Relaxed surfaces of Ca2FeTaO6 (P21/c)

Miller indices refer to the conventional cell with roughly a = 5.4 Å, b = 5.6 Å, c = 9.4 Å, beta = 124.9°. A slab's termination, or an adsorbate's site, needn't be the most stable one. Unless it was free, the lattice is the bulk crystal's, which may come from another functional.

A (001) slab (8 Ca, 4 Fe, 24 O and 4 Ta atoms), relaxed in r2SCAN+U with the first 20 atoms held:
40
Lattice="5.5661 0 0 0 10.8559 0 0 0 21.2182" pbc="T T F"
O 1.62 1.103 7.846
O 1.62 6.531 7.846
O 4.438 1.607 7.867
O 4.438 7.035 7.867
Ta 0 0.013 8.219
Fe 2.783 2.727 8.219
Ta 0 5.441 8.219
Fe 2.783 8.155 8.219
O 1.128 3.847 8.57
O 3.946 4.35 8.592
O 1.128 9.275 8.57
O 3.946 9.778 8.592
O 0.151 0.491 10.137
Ca 5.295 2.783 10.144
O 0.151 5.919 10.137
Ca 5.295 8.211 10.144
O 2.934 2.235 10.173
Ca 2.512 5.372 10.165
O 2.934 7.663 10.173
Ca 2.512 10.8 10.165
O 2.587 3.149 6.311
O 5.378 4.981 6.32
O 2.587 8.578 6.311
O 5.378 10.409 6.32
Ca 0.366 2.787 6.499
Ca 3.051 5.302 6.501
Ca 0.366 8.214 6.499
Ca 3.052 10.73 6.501
O 1.282 3.943 11.729
O 4.016 4.227 11.728
O 1.284 9.371 11.729
O 4.017 9.655 11.728
Fe 5.5 0.076 12.024
Ta 2.754 2.631 11.996
Fe 5.5 5.503 12.024
Ta 2.755 8.058 11.997
O 1.553 1.229 12.371
O 4.322 1.582 12.408
O 1.555 6.656 12.372
O 4.325 7.009 12.406

A (001) slab (8 Ca, 4 Fe, 24 O and 4 Ta atoms), relaxed in r2SCAN+U with the first 12 atoms held:
40
Lattice="5.5661 0 0 0 10.8559 0 0 0 21.2182" pbc="T T F"
O 1.553 1.229 6.348
O 4.322 1.582 6.311
O 1.555 6.656 6.347
O 4.325 7.009 6.312
Fe 5.5 0.076 6.695
Ta 2.754 2.631 6.722
Fe 5.5 5.503 6.695
Ta 2.755 8.058 6.722
O 1.282 3.943 6.99
O 4.016 4.227 6.991
O 1.284 9.371 6.99
O 4.017 9.655 6.99
Ca 5.356 2.822 8.423
Ca 2.539 5.347 8.439
Ca 5.356 8.25 8.423
Ca 2.539 10.775 8.439
O 2.893 2.248 8.548
O 2.893 7.676 8.548
O 0.115 0.506 8.589
O 0.115 5.934 8.589
O 1.082 3.843 10.173
O 3.889 4.406 10.16
O 1.082 9.271 10.173
O 3.889 9.834 10.16
Ta 0.012 0.044 10.519
Ta 0.012 5.472 10.519
Fe 2.831 2.75 10.611
Fe 2.831 8.177 10.611
O 1.627 1.103 10.872
O 4.451 1.643 10.863
O 1.627 6.53 10.872
O 4.451 7.071 10.863
Ca 0.354 2.819 12.22
Ca 3.05 5.33 12.225
Ca 0.354 8.246 12.22
Ca 3.051 10.758 12.225
O 5.372 5.01 12.413
O 5.372 10.438 12.414
O 2.59 3.159 12.472
O 2.59 8.588 12.472

A (001) slab with H added as an adsorbate (8 Ca, 4 Fe, 1 H, 24 O and 4 Ta atoms, net moment 1 μB), relaxed in r2SCAN+U with the first 12 atoms held:
41
Lattice="5.5661 0 0 0 10.8559 0 0 0 21.2182" pbc="T T F"
O 1.553 1.229 6.348
O 4.322 1.582 6.311
O 1.555 6.656 6.347
O 4.325 7.009 6.312
Fe 5.5 0.076 6.695
Ta 2.754 2.631 6.722
Fe 5.5 5.503 6.695
Ta 2.755 8.058 6.722
O 1.282 3.943 6.99
O 4.016 4.227 6.991
O 1.284 9.371 6.99
O 4.017 9.655 6.99
Ca 2.529 5.34 8.441
Ca 5.369 8.228 8.37
O 2.889 2.254 8.537
Ca 5.352 2.847 8.48
O 2.908 7.651 8.533
Ca 2.53 10.781 8.457
O 0.091 0.509 8.553
O 0.123 5.941 8.684
O 1.137 3.882 10.243
O 3.872 4.419 10.171
O 0.996 9.249 10.19
O 3.844 9.887 10.229
Ta 5.532 0.037 10.459
Fe 2.803 2.729 10.525
Fe 2.811 8.163 10.595
O 1.633 1.079 10.71
O 4.475 1.708 10.727
Ta 5.56 5.488 10.652
O 1.561 6.561 11.169
O 4.399 6.984 11.184
Ca 3.064 0.262 12.249
Ca 0.355 2.659 12.222
Ca 3.009 5.092 12.236
Ca 0.345 8.367 12.192
O 5.369 10.638 12.416
O 2.63 2.853 12.489
O 5.319 4.784 12.462
O 2.481 8.946 12.89
H 3.032 8.459 13.504

A (001) slab with H added as an adsorbate (8 Ca, 4 Fe, 1 H, 24 O and 4 Ta atoms, net moment 1 μB), relaxed in r2SCAN+U with the first 12 atoms held:
41
Lattice="5.5661 0 0 0 10.8559 0 0 0 21.2182" pbc="T T F"
O 2.587 3.149 6.311
O 5.378 4.981 6.319
O 2.587 8.578 6.311
O 5.378 10.409 6.319
Ca 0.366 2.787 6.498
Ca 3.051 5.302 6.5
Ca 0.366 8.214 6.498
Ca 3.052 10.73 6.5
O 1.62 1.103 7.846
O 1.62 6.531 7.846
O 4.438 1.607 7.867
O 4.438 7.035 7.867
Fe 2.819 2.721 8.134
Ta 5.557 0.022 8.201
Ta 0.016 5.513 8.176
Fe 2.791 8.196 8.185
O 1.11 3.858 8.61
O 3.93 4.354 8.619
O 1.064 9.325 8.67
O 3.946 9.893 8.708
O 0.152 0.575 10.19
O 2.846 2.228 10.206
Ca 5.318 2.861 10.247
Ca 2.496 5.285 10.182
O 0.143 5.983 10.198
Ca 5.296 8.29 10.177
Ca 2.471 10.762 10.228
O 2.87 7.62 10.284
O 3.96 4.231 11.79
O 3.994 9.639 11.825
O 1.259 3.973 11.866
O 1.229 9.288 11.851
Fe 5.511 0.149 12.034
Ta 2.72 2.598 12.016
Fe 5.401 5.492 12.022
Ta 2.808 8.144 12.038
O 1.54 1.2 12.467
O 4.299 1.597 12.456
O 4.243 6.959 12.56
O 1.56 6.591 12.746
H 2.154 5.9 13.072

A (001) slab with H added as an adsorbate (8 Ca, 4 Fe, 1 H, 24 O and 4 Ta atoms, net moment 1 μB), relaxed in r2SCAN+U with the first 12 atoms held:
41
Lattice="5.5661 0 0 0 10.8559 0 0 0 21.2182" pbc="T T F"
O 2.587 3.149 6.311
O 5.378 4.981 6.319
O 2.587 8.578 6.311
O 5.378 10.409 6.319
Ca 0.366 2.787 6.498
Ca 3.051 5.302 6.5
Ca 0.366 8.214 6.498
Ca 3.052 10.73 6.5
O 1.62 1.103 7.846
O 1.62 6.531 7.846
O 4.438 1.607 7.867
O 4.438 7.035 7.867
Fe 2.825 8.159 8.136
Ta 0.019 0.085 8.172
Fe 2.783 2.768 8.186
Ta 5.554 5.452 8.204
O 1.123 9.287 8.596
O 3.93 9.789 8.622
O 1.039 3.889 8.68
O 3.941 4.472 8.726
O 0.133 0.546 10.168
Ca 5.256 2.837 10.228
Ca 2.437 5.317 10.182
O 0.178 6.02 10.206
O 2.926 7.632 10.206
Ca 5.343 8.315 10.216
Ca 2.509 10.758 10.201
O 2.816 2.302 10.29
O 1.299 9.332 11.781
O 4.01 9.697 11.794
O 1.171 3.937 11.866
Fe 5.457 0.124 12.017
Ta 2.803 8.083 11.994
Ta 2.619 2.563 12.101
Fe 0.082 5.673 12.084
O 3.807 4.424 12.201
O 4.301 1.697 12.414
O 1.501 1.167 12.542
O 1.735 6.581 12.528
O 4.427 7.1 12.471
H 3.243 5.125 12.586

A (001) slab with H added as an adsorbate (8 Ca, 4 Fe, 1 H, 24 O and 4 Ta atoms, net moment 1 μB), relaxed in r2SCAN+U with the first 12 atoms held:
41
Lattice="5.5661 0 0 0 10.8559 0 0 0 21.2182" pbc="T T F"
O 2.587 3.149 6.311
O 5.378 4.981 6.319
O 2.587 8.578 6.311
O 5.378 10.409 6.319
Ca 0.366 2.787 6.498
Ca 3.051 5.302 6.5
Ca 0.366 8.214 6.498
Ca 3.052 10.73 6.5
O 1.62 1.103 7.846
O 1.62 6.531 7.846
O 4.438 1.607 7.867
O 4.438 7.035 7.867
Fe 2.816 2.726 8.142
Ta 0.014 0.018 8.215
Ta 0.005 5.464 8.242
Fe 2.839 8.144 8.151
O 1.086 3.82 8.573
O 3.891 4.372 8.632
O 1.097 9.267 8.595
O 3.903 9.823 8.585
O 0.175 0.546 10.141
O 0.147 5.886 10.132
O 2.865 2.28 10.23
O 2.945 7.629 10.17
Ca 5.316 2.828 10.274
Ca 2.435 5.308 10.269
Ca 2.538 10.72 10.274
Ca 5.419 8.181 10.36
O 4.055 9.706 11.746
O 1.193 3.826 11.828
O 1.333 9.319 11.79
Fe 5.497 0.078 12.012
Ta 2.846 8.029 12
Ta 2.658 2.518 12.071
O 4.365 1.673 12.349
O 3.728 4.333 12.337
Fe 0.047 5.524 12.25
O 4.492 7.159 12.427
O 1.57 1.097 12.518
O 1.843 6.52 12.45
H 3.142 5.046 12.666

A (001) slab with H added as an adsorbate (8 Ca, 4 Fe, 1 H, 24 O and 4 Ta atoms, net moment 1 μB), relaxed in r2SCAN+U with the first 12 atoms held:
41
Lattice="5.5661 0 0 0 10.8559 0 0 0 21.2182" pbc="T T F"
O 2.587 3.149 6.311
O 5.378 4.981 6.319
O 2.587 8.578 6.311
O 5.378 10.409 6.319
Ca 0.366 2.787 6.498
Ca 3.051 5.302 6.5
Ca 0.366 8.214 6.498
Ca 3.052 10.73 6.5
O 1.62 1.103 7.846
O 1.62 6.531 7.846
O 4.438 1.607 7.867
O 4.438 7.035 7.867
Fe 2.817 2.724 8.135
Ta 0.007 0.014 8.223
Ta 0.011 5.473 8.234
Fe 2.837 8.15 8.155
O 1.102 3.815 8.571
O 3.892 4.364 8.615
O 1.076 9.257 8.621
O 3.89 9.829 8.566
O 0.155 0.586 10.136
O 0.123 5.818 10.137
O 2.943 2.185 10.24
Ca 5.277 2.89 10.163
O 2.962 7.645 10.188
Ca 2.516 10.723 10.24
Ca 2.467 5.339 10.346
Ca 5.388 8.138 10.433
O 4.013 9.729 11.719
O 1.262 9.399 11.788
O 3.822 4.225 11.874
Fe 5.547 0.05 12
Ta 2.748 8.066 12.012
Ta 2.887 2.486 12.076
O 1.095 3.685 12.113
Fe 5.372 5.571 12.238
O 1.539 6.66 12.298
O 1.667 1.118 12.479
O 4.508 1.65 12.53
H 0.467 3.089 12.568
O 4.286 7.209 12.608

A (001) slab with H added as an adsorbate (8 Ca, 4 Fe, 1 H, 24 O and 4 Ta atoms, net moment 1 μB), relaxed in r2SCAN+U with the first 12 atoms held:
41
Lattice="5.5661 0 0 0 10.8559 0 0 0 21.2182" pbc="T T F"
O 2.587 3.149 6.311
O 5.378 4.981 6.319
O 2.587 8.578 6.311
O 5.378 10.409 6.319
Ca 0.366 2.787 6.498
Ca 3.051 5.302 6.5
Ca 0.366 8.214 6.498
Ca 3.052 10.73 6.5
O 1.62 1.103 7.846
O 1.62 6.531 7.846
O 4.438 1.607 7.867
O 4.438 7.035 7.867
Fe 2.827 8.128 8.134
Ta 0.017 0.039 8.211
Fe 2.821 2.735 8.152
Ta 0.013 5.451 8.259
O 1.083 3.818 8.594
O 3.893 4.375 8.622
O 1.114 9.269 8.589
O 3.918 9.786 8.605
O 0.116 0.486 10.144
O 0.147 5.952 10.135
O 2.885 2.16 10.171
O 2.974 7.579 10.228
Ca 5.322 8.234 10.186
Ca 5.295 2.827 10.304
Ca 2.533 10.724 10.298
Ca 2.481 5.271 10.363
O 1.223 3.797 11.804
O 3.901 4.129 11.827
O 1.264 9.26 11.778
O 4.051 9.581 11.826
Fe 5.488 0.107 12.043
Ta 2.729 2.552 11.995
Ta 2.719 8.055 12.005
Fe 5.545 5.346 12.183
O 1.568 1.075 12.41
O 4.316 1.525 12.446
O 1.732 6.581 12.498
O 4.464 7.097 12.734
H 5.171 7.703 12.99

A (001) slab with H added as an adsorbate (8 Ca, 4 Fe, 1 H, 24 O and 4 Ta atoms, net moment 1 μB), relaxed in r2SCAN+U with the first 12 atoms held:
41
Lattice="5.5661 0 0 0 10.8559 0 0 0 21.2182" pbc="T T F"
O 2.587 3.149 6.311
O 5.378 4.981 6.319
O 2.587 8.578 6.311
O 5.378 10.409 6.319
Ca 0.366 2.787 6.498
Ca 3.051 5.302 6.5
Ca 0.366 8.214 6.498
Ca 3.052 10.73 6.5
O 1.62 1.103 7.846
O 1.62 6.531 7.846
O 4.438 1.607 7.867
O 4.438 7.035 7.867
Fe 2.822 2.733 8.15
Fe 2.83 8.132 8.138
Ta 0.01 0.037 8.211
Ta 0.014 5.452 8.256
O 1.083 3.818 8.594
O 3.895 4.38 8.625
O 1.108 9.271 8.584
O 3.913 9.794 8.601
O 0.136 0.498 10.142
O 0.183 5.95 10.138
O 2.871 2.179 10.169
O 2.905 7.604 10.219
Ca 5.383 8.217 10.237
Ca 5.318 2.833 10.344
Ca 2.482 5.262 10.332
Ca 2.503 10.738 10.251
O 1.245 3.837 11.835
O 3.898 4.137 11.839
O 1.238 9.258 11.807
O 4.002 9.648 11.751
Fe 5.527 0.095 12.04
Ta 2.722 2.552 11.996
Ta 2.849 8.127 12
Fe 5.394 5.447 12.183
O 1.569 1.089 12.423
O 4.328 1.526 12.421
O 4.28 7.056 12.572
O 1.652 6.585 12.696
H 2.215 5.95 13.155

A (001) slab with H added as an adsorbate (8 Ca, 4 Fe, 1 H, 24 O and 4 Ta atoms, net moment 1 μB), relaxed in r2SCAN+U with the first 12 atoms held:
41
Lattice="5.5661 0 0 0 10.8559 0 0 0 21.2182" pbc="T T F"
O 2.587 3.149 6.311
O 5.378 4.981 6.319
O 2.587 8.578 6.311
O 5.378 10.409 6.319
Ca 0.366 2.787 6.498
Ca 3.051 5.302 6.5
Ca 0.366 8.214 6.498
Ca 3.052 10.73 6.5
O 1.62 1.103 7.846
O 1.62 6.531 7.846
O 4.438 1.607 7.867
O 4.438 7.035 7.867
Fe 2.834 2.708 8.15
Fe 2.829 8.158 8.141
Ta 0.01 0.038 8.237
Ta 0.003 5.449 8.219
O 1.077 3.84 8.612
O 3.896 4.398 8.576
O 1.109 9.25 8.567
O 3.899 9.794 8.621
O 0.137 0.45 10.12
O 2.883 2.236 10.18
Ca 2.493 5.26 10.209
O 0.176 5.992 10.163
O 2.951 7.574 10.208
Ca 5.374 8.301 10.231
Ca 2.464 10.76 10.33
Ca 5.377 2.721 10.421
O 3.959 4.269 11.737
O 1.288 9.151 11.821
O 3.988 9.6 11.823
O 1.246 3.979 11.862
Ta 2.743 2.601 12.017
Fe 5.434 5.465 12.011
Ta 2.861 8.082 11.992
Fe 5.499 0.064 12.202
O 1.569 1.193 12.365
O 4.306 1.723 12.501
O 4.338 6.945 12.542
O 1.653 6.516 12.697
H 2.236 5.815 13.019

A (001) slab with H added as an adsorbate (8 Ca, 4 Fe, 1 H, 24 O and 4 Ta atoms, net moment 1 μB), relaxed in r2SCAN+U with the first 12 atoms held:
41
Lattice="5.5661 0 0 0 10.8559 0 0 0 21.2182" pbc="T T F"
O 2.587 3.149 6.311
O 5.378 4.981 6.319
O 2.587 8.578 6.311
O 5.378 10.409 6.319
Ca 0.366 2.787 6.498
Ca 3.051 5.302 6.5
Ca 0.366 8.214 6.498
Ca 3.052 10.73 6.5
O 1.62 1.103 7.846
O 1.62 6.531 7.846
O 4.438 1.607 7.867
O 4.438 7.035 7.867
Fe 2.823 8.127 8.133
Ta 0.015 0.04 8.211
Fe 2.828 2.736 8.152
Ta 0.011 5.451 8.259
O 1.091 3.819 8.597
O 3.894 4.378 8.613
O 1.11 9.266 8.592
O 3.917 9.782 8.606
O 0.12 0.491 10.142
O 0.134 5.952 10.131
O 2.936 2.17 10.175
O 2.958 7.568 10.249
Ca 5.3 8.236 10.189
Ca 5.339 2.836 10.331
Ca 2.484 5.259 10.349
Ca 2.531 10.734 10.291
O 1.298 3.802 11.794
O 3.967 4.164 11.833
O 1.235 9.29 11.79
O 4.017 9.584 11.803
Fe 5.489 0.1 12.034
Ta 2.757 2.554 11.998
Ta 2.673 8.058 12.018
Fe 5.517 5.384 12.19
O 1.602 1.085 12.38
O 4.363 1.54 12.464
O 1.604 6.606 12.48
O 4.313 7.155 12.885
H 5.025 7.761 13.122

A (001) slab with H added as an adsorbate (8 Ca, 4 Fe, 1 H, 24 O and 4 Ta atoms, net moment 1 μB), relaxed in r2SCAN+U with the first 12 atoms held:
41
Lattice="5.5661 0 0 0 10.8559 0 0 0 21.2182" pbc="T T F"
O 2.587 3.149 6.311
O 5.378 4.981 6.319
O 2.587 8.578 6.311
O 5.378 10.409 6.319
Ca 0.366 2.787 6.498
Ca 3.051 5.302 6.5
Ca 0.366 8.214 6.498
Ca 3.052 10.73 6.5
O 1.62 1.103 7.846
O 1.62 6.531 7.846
O 4.438 1.607 7.867
O 4.438 7.035 7.867
Fe 2.817 8.154 8.137
Ta 0.017 0.038 8.237
Fe 2.838 2.714 8.151
Ta 0.008 5.45 8.223
O 1.082 3.837 8.616
O 3.898 4.393 8.57
O 1.098 9.24 8.567
O 3.894 9.788 8.63
O 0.129 0.441 10.123
O 2.942 2.236 10.191
Ca 2.521 5.264 10.235
O 0.141 5.997 10.157
O 2.961 7.548 10.235
Ca 5.273 8.328 10.196
Ca 5.382 2.717 10.39
Ca 2.487 10.765 10.371
O 1.265 3.949 11.791
O 4.005 4.307 11.76
O 1.246 9.22 11.763
O 3.961 9.536 11.905
Ta 2.771 2.614 12.026
Fe 5.562 5.414 12.008
Ta 2.67 8.029 12.003
Fe 5.444 0.075 12.197
O 1.583 1.213 12.35
O 4.328 1.735 12.53
O 1.598 6.571 12.532
O 4.434 7.015 12.731
H 5.108 7.633 13.043

A (001) slab (8 Ca, 4 Fe, 24 O and 4 Ta atoms), relaxed in r2SCAN+U with the first 12 atoms held:
40
Lattice="5.5661 0 0 0 10.8559 0 0 0 21.2182" pbc="T T F"
O 2.587 3.149 6.311
O 5.378 4.981 6.319
O 2.587 8.578 6.311
O 5.378 10.409 6.319
Ca 0.366 2.787 6.498
Ca 3.051 5.302 6.5
Ca 0.366 8.214 6.498
Ca 3.052 10.73 6.5
O 1.62 1.103 7.846
O 1.62 6.531 7.846
O 4.438 1.607 7.867
O 4.438 7.035 7.867
Fe 2.836 2.727 8.148
Fe 2.835 8.156 8.148
Ta 0.017 0.025 8.217
Ta 0.017 5.452 8.216
O 1.085 3.831 8.585
O 3.897 4.39 8.591
O 1.085 9.258 8.586
O 3.897 9.818 8.593
O 0.128 0.494 10.148
O 0.128 5.922 10.149
O 2.892 2.233 10.182
O 2.89 7.658 10.183
Ca 2.558 5.318 10.32
Ca 5.389 8.239 10.345
Ca 2.557 10.747 10.321
Ca 5.391 2.811 10.351
O 1.302 3.946 11.817
O 4.039 4.195 11.801
O 1.3 9.374 11.816
O 4.037 9.623 11.8
Fe 5.516 0.072 12.041
Ta 2.768 2.604 12.006
Fe 5.516 5.502 12.041
Ta 2.767 8.031 12.005
O 1.546 1.221 12.393
O 4.324 1.554 12.424
O 1.546 6.649 12.398
O 4.323 6.983 12.425
